Relaxed structures: Al0.8125Ga0.1875As/ZnS0.3125Se0.6875 on Ge(110)

Each layer is strained to the substrate's lattice, and an alloy is one quasirandom cell.

A superlattice of the two layers (Al26As32Ga6S10Se22Zn32), relaxed in r2SCAN:
128
Lattice="7.9903 0 0 0 11.3 0 0 0 31.5886" pbc="T T T"
Al 7.989 0.036 1.048
As 1.999 4.297 1.033
As 5.993 4.293 1.009
As 1.998 9.948 1.021
As 5.994 9.95 1.038
Al 3.999 0.032 1.072
Al 3.998 5.679 1.058
Al 7.989 5.676 1.082
As 0.005 1.499 3.013
As 3.996 1.5 3.025
Al 2.002 2.918 3.039
Al 5.994 2.911 3.022
As 0.004 7.153 3.03
As 3.998 7.153 3.014
Al 2.001 8.572 3.035
Al 5.996 8.568 3.042
Al 0.003 0.093 5.025
Ga 4.001 0.086 5.031
As 1.998 4.32 5.045
As 6.002 4.319 5.03
Al 0.006 5.74 5.032
Ga 4.001 5.735 5.025
As 1.998 9.971 5.044
As 6.001 9.971 5.046
As 0.009 1.499 7.032
As 3.997 1.499 7.034
Al 2.004 2.918 7.047
Ga 5.996 2.914 7.039
As 0.005 7.147 7.031
As 4.001 7.145 7.034
Al 2.004 8.56 7.041
Al 5.997 8.56 7.044
Al 0.006 0.088 9.036
Al 4.004 0.082 9.029
Al 0.007 5.735 9.03
Al 4.002 5.733 9.037
As 2.005 9.972 9.042
As 6 9.972 9.044
As 2.005 4.32 9.055
As 6 4.321 9.053
As 0.008 1.489 11.046
As 4.002 1.493 11.025
As 0.005 7.153 11.025
As 4.004 7.153 11.035
Al 2.005 8.567 11.05
Al 5.999 8.569 11.05
Al 2.005 2.905 11.058
Al 5.999 2.902 11.055
Ga 4 0.098 13.038
Al 0.011 5.745 13.021
Ga 3.999 5.742 13.042
Al 0.008 0.099 13.064
As 2.001 4.322 13.059
As 6.002 4.327 13.055
As 2.002 9.968 13.066
As 6.002 9.973 13.062
As 3.985 1.491 15.042
Ga 5.994 2.859 15.017
As 0.006 7.089 15.038
Al 2.004 8.479 15.011
Al 5.998 8.476 14.997
As 0.02 1.493 15.074
Al 2.004 2.912 15.057
As 4.001 7.082 15.08
Zn 4.009 0.003 16.922
Zn 7.973 5.539 16.892
Zn 7.986 0.054 17.007
S 1.999 4.189 16.991
S 5.996 4.181 17.013
Zn 4.019 5.571 16.974
Se 2 9.84 17.033
Se 6 9.839 17.015
Se 4.006 1.397 18.931
S 7.973 1.395 18.947
Zn 1.93 2.725 18.869
Zn 6.049 2.788 18.934
S 4.009 6.919 18.937
Se 7.981 6.932 18.921
Zn 2.069 8.267 18.946
Zn 5.926 8.288 18.93
Se 1.997 4.166 20.847
Zn 4.058 5.529 20.823
Zn 7.986 11.273 20.819
S 5.987 4.157 20.863
Zn 7.919 5.492 20.875
Se 1.989 9.81 20.853
Se 5.992 9.812 20.852
Zn 3.989 11.232 20.878
Se 4.001 1.39 22.84
Se 7.975 1.387 22.838
Zn 5.983 2.844 22.828
Se 3.996 6.932 22.84
Se 7.975 6.93 22.843
Zn 1.982 8.357 22.823
Zn 5.993 8.367 22.829
Zn 1.998 2.799 22.877
S 1.99 4.164 24.785
S 5.983 4.161 24.784
Zn 7.978 5.442 24.786
Zn 3.991 5.479 24.83
Se 1.987 9.807 24.792
Se 5.989 9.808 24.793
Zn 3.995 11.218 24.784
Zn 7.974 11.258 24.837
Se 3.991 1.396 26.724
S 7.966 1.391 26.704
Zn 1.92 2.735 26.65
Zn 6.038 2.78 26.697
S 3.998 6.916 26.708
Se 7.975 6.933 26.725
Zn 2.061 8.28 26.714
Zn 5.916 8.291 26.709
Se 1.991 4.159 28.637
S 5.981 4.152 28.621
Zn 4.051 5.521 28.601
Se 1.983 9.803 28.629
Se 5.986 9.803 28.633
Zn 7.978 11.245 28.566
Zn 7.914 5.485 28.686
Zn 3.983 11.206 28.66
Se 4.004 1.386 30.63
Se 7.976 1.382 30.587
Zn 5.988 2.896 30.628
Se 4.001 7.007 30.592
Se 7.977 7.007 30.631
Zn 1.996 2.839 30.704
Zn 1.991 8.483 30.7
Zn 5.992 8.498 30.714
